Relaxed structures: Fm-3m Pt(111) on P6/mmm NbB2(11-20)

8 cells of Pt(111) on 3 of NbB2(11-20), with [10-1] along [1-100]; the film is strained by +3.3% and −3.6% in the plane and +0.2% along its normal. The learned potential PET-MAD placed the film on the substrate, for up to three pairs of terminations. DFT then relaxed up to 6 Å on each side of the interface, with the rest of the substrate held and the rest of the film rigid, and the same atoms of each slab alone.

The interface (B48Nb24Pt48), relaxed in r2SCAN+rVV10:
120
Lattice="0 5.3663 0 -9.9588 0 0 0 0 38.4" pbc="T T F"
B -8.299 0.867 7.049
B -4.98 0.867 7.049
B -1.66 0.867 7.049
B -8.299 4.494 7.048
B -4.98 4.494 7.048
B -1.66 4.494 7.048
Nb -6.641 2.679 7.11
Nb -3.322 2.679 7.11
Nb -0.002 2.679 7.11
Nb -6.639 5.365 8.543
Nb -3.319 5.365 8.543
Nb 0.001 5.365 8.543
B -8.3 1.786 8.568
B -4.981 1.786 8.568
B -1.661 1.786 8.568
B -8.3 3.578 8.568
B -4.98 3.578 8.568
B -1.661 3.578 8.568
B -8.301 0.892 10.128
B -4.981 0.892 10.128
B -1.661 0.892 10.128
Nb -6.639 2.683 10.126
Nb -3.319 2.683 10.126
Nb 0 2.683 10.126
B -8.3 4.473 10.127
B -4.98 4.473 10.127
B -1.661 4.473 10.127
Nb -6.639 0 11.668
Nb -3.32 0 11.668
Nb 0 0 11.668
B -8.299 1.789 11.668
B -4.979 1.789 11.668
B -1.66 1.789 11.668
B -8.299 3.578 11.668
B -4.979 3.578 11.668
B -1.66 3.578 11.668
B -8.301 0.894 13.22
B -4.972 0.891 13.227
B -1.665 0.892 13.229
Nb -6.627 2.683 13.243
Nb -3.32 2.683 13.199
Nb -0.012 2.683 13.246
B -8.301 4.472 13.22
B -4.972 4.475 13.227
B -1.665 4.475 13.229
Nb -6.628 0 14.778
Nb -3.316 0 14.771
Nb -0.014 0 14.785
B -8.301 1.787 14.759
B -4.962 1.784 14.778
B -1.674 1.784 14.784
B -8.301 3.58 14.759
B -4.962 3.583 14.778
B -1.674 3.583 14.784
Nb -3.315 2.683 16.234
B -8.303 0.895 16.304
Nb -6.62 2.683 16.286
Nb -0.017 2.683 16.304
B -8.303 4.472 16.304
B -4.977 0.889 16.38
B -1.657 0.89 16.392
B -4.977 4.478 16.38
B -1.657 4.477 16.392
Nb -6.705 0 17.828
Nb -3.319 0 17.822
B -8.291 1.832 17.791
B -8.292 3.535 17.791
Nb -9.895 0 17.868
B -5.077 1.801 17.92
B -1.55 1.802 17.944
B -5.077 3.566 17.92
B -1.55 3.565 17.944
Pt -3.318 2.684 18.985
Pt -8.295 1.341 19.808
Pt -8.295 4.026 19.808
Pt -5.629 1.345 19.967
Pt -1.032 1.349 20.018
Pt -5.629 4.024 19.967
Pt -1.032 4.02 20.018
Pt -3.336 0.002 20.405
Pt -6.883 0.002 22.147
Pt -6.918 2.685 22.109
Pt -9.348 1.352 22.275
Pt -1.91 2.685 22.331
Pt -9.349 4.019 22.275
Pt -4.403 1.367 22.415
Pt -4.403 4.004 22.415
Pt -1.758 0.002 22.48
Pt -7.743 1.348 24.524
Pt -7.743 4.023 24.524
Pt -5.307 0.003 24.628
Pt -2.771 1.348 24.638
Pt -5.313 2.686 24.599
Pt -0.261 2.686 24.61
Pt -2.771 4.023 24.638
Pt -0.211 0.003 24.652
Pt -8.609 0.003 26.86
Pt -3.63 0.003 26.86
Pt -6.12 1.344 26.86
Pt -1.14 1.344 26.86
Pt -8.609 2.686 26.86
Pt -3.63 2.686 26.86
Pt -6.12 4.027 26.86
Pt -1.14 4.027 26.86
Pt -6.963 0.002 29.11
Pt -1.984 0.002 29.11
Pt -9.453 1.343 29.11
Pt -4.474 1.343 29.11
Pt -6.963 2.685 29.11
Pt -1.984 2.685 29.11
Pt -9.453 4.027 29.11
Pt -4.474 4.027 29.11
Pt -5.308 0.004 31.4
Pt -0.329 0.004 31.4
Pt -7.798 1.345 31.4
Pt -2.819 1.345 31.4
Pt -5.308 2.687 31.4
Pt -0.329 2.687 31.4
Pt -7.798 4.028 31.4
Pt -2.819 4.028 31.4

The strained slab of Fm-3m Pt(111) alone (Pt48), relaxed in r2SCAN+rVV10:
48
Lattice="0 5.3663 0 -9.9588 0 0 0 0 25.6" pbc="T T F"
Pt -8.453 0.01 7.172
Pt -3.474 0.01 7.172
Pt -5.964 1.352 7.172
Pt -0.984 1.352 7.172
Pt -8.455 2.693 7.172
Pt -3.475 2.693 7.173
Pt -5.965 4.035 7.173
Pt -0.985 4.035 7.173
Pt -6.854 0.007 9.446
Pt -1.874 0.007 9.446
Pt -9.343 1.348 9.446
Pt -4.364 1.348 9.446
Pt -6.853 2.69 9.445
Pt -1.874 2.69 9.445
Pt -9.343 4.032 9.445
Pt -4.364 4.031 9.446
Pt -5.237 0.004 11.687
Pt -0.257 0.004 11.687
Pt -7.726 1.345 11.687
Pt -2.747 1.345 11.687
Pt -5.237 2.687 11.688
Pt -0.258 2.687 11.688
Pt -7.727 4.029 11.688
Pt -2.747 4.028 11.688
Pt -8.581 0.002 13.924
Pt -3.602 0.002 13.924
Pt -6.091 1.344 13.924
Pt -1.112 1.344 13.924
Pt -8.581 2.685 13.924
Pt -3.602 2.685 13.924
Pt -6.091 4.027 13.924
Pt -1.112 4.027 13.924
Pt -6.935 0.002 16.174
Pt -1.956 0.002 16.174
Pt -9.425 1.343 16.174
Pt -4.445 1.343 16.174
Pt -6.935 2.685 16.174
Pt -1.956 2.685 16.174
Pt -9.425 4.026 16.174
Pt -4.445 4.026 16.174
Pt -5.28 0.003 18.465
Pt -0.301 0.003 18.465
Pt -7.77 1.345 18.465
Pt -2.79 1.345 18.465
Pt -5.28 2.687 18.465
Pt -0.301 2.687 18.465
Pt -7.77 4.028 18.465
Pt -2.79 4.028 18.465
